Relaxed crystal structures

ZnTe (F-43m), relaxed in r2SCAN+D4:
{"group": "F-43m", "cell": {"a": 6.089}, "sites": [["Zn", "4a", 0, 0, 0], ["Te", "4c", 0.25, 0.25, 0.25]]}

CuAlTe2 (I-42d), relaxed in r2SCAN+D4:
{"group": "I-42d", "cell": {"a": 6.018, "c": 11.955}, "sites": [["Cu", "4a", 0, 0, 0], ["Al", "4b", 0, 0, 0.5], ["Te", "8d", 0.2414, 0.25, 0.125]]}

Cu2ZnHfTe4 (P-42m), relaxed in r2SCAN+D4:
{"group": "P-42m", "cell": {"a": 6.059, "c": 6.151}, "sites": [["Hf", "1a", 0, 0, 0], ["Zn", "1b", 0.5, 0.5, 0.5], ["Cu", "2e", 0.5, 0, 0], ["Te", "4n", 0.2548, 0.2548, 0.2514]]}

Cu2ZnHfTe4 (I-42m), relaxed in r2SCAN+D4:
{"group": "I-42m", "cell": {"a": 6.117, "c": 12.082}, "sites": [["Zn", "2a", 0, 0, 0], ["Hf", "2b", 0, 0, 0.5], ["Cu", "4d", 0, 0.5, 0.25], ["Te", "8i", 0.2434, 0.2434, 0.1331]]}

CuScTe2 (I-42d), relaxed in r2SCAN+D4:
{"group": "I-42d", "cell": {"a": 6.215, "c": 12.436}, "sites": [["Cu", "4a", 0, 0, 0], ["Sc", "4b", 0, 0, 0.5], ["Te", "8d", 0.2229, 0.25, 0.125]]}

CuAlTe2 (P-4m2), relaxed in r2SCAN+D4:
{"group": "P-4m2", "cell": {"a": 4.081, "c": 6.376}, "sites": [["Al", "1a", 0, 0, 0], ["Cu", "1b", 0.5, 0.5, 0], ["Te", "2g", 0, 0.5, 0.2665]]}

ZnTe (P63mc), relaxed in r2SCAN+D4:
{"group": "P6_3mc", "cell": {"a": 4.293, "c": 7.072}, "sites": [["Zn", "2b", "1/3", "2/3", 0], ["Te", "2b", "1/3", "2/3", 0.3733]]}

CuAlTe2 (P-42m), relaxed in r2SCAN+D4:
{"group": "P-42m", "cell": {"a": 5.855, "c": 6.212}, "sites": [["Al", "1a", 0, 0, 0], ["Al", "1c", 0, 0, 0.5], ["Cu", "2e", 0.5, 0, 0], ["Te", "4n", 0.2605, 0.2605, 0.2553]]}

CuAlTe2 (P-42m), relaxed in r2SCAN+D4:
{"group": "P-42m", "cell": {"a": 5.892, "c": 5.972}, "sites": [["Cu", "1a", 0, 0, 0], ["Cu", "1c", 0, 0, 0.5], ["Al", "2e", 0.5, 0, 0], ["Te", "4n", 0.2636, 0.2636, 0.2705]]}

TaCu3Po2Te2 (Cmm2), relaxed in r2SCAN+D4:
{"group": "Cmm2", "cell": {"a": 8.498, "b": 8.435, "c": 5.98}, "sites": [["Ta", "2a", 0, 0, 0], ["Cu", "2a", 0, 0, 0.4967], ["Cu", "4c", 0.25, 0.25, 0.0103], ["Te", "4d", 0.254, 0, 0.2589], ["Po", "4e", 0, 0.2665, 0.7381]]}

CuAlTe2 (Pmc21), relaxed in r2SCAN+D4:
{"group": "Pmc2_1", "cell": {"a": 4.21, "b": 7.347, "c": 6.996}, "sites": [["Cu", "2a", 0, 0.3283, 0], ["Al", "2b", 0.5, 0.8379, -0.0068], ["Te", "2a", 0, 0.3428, 0.3661], ["Te", "2b", 0.5, 0.8264, 0.37]]}
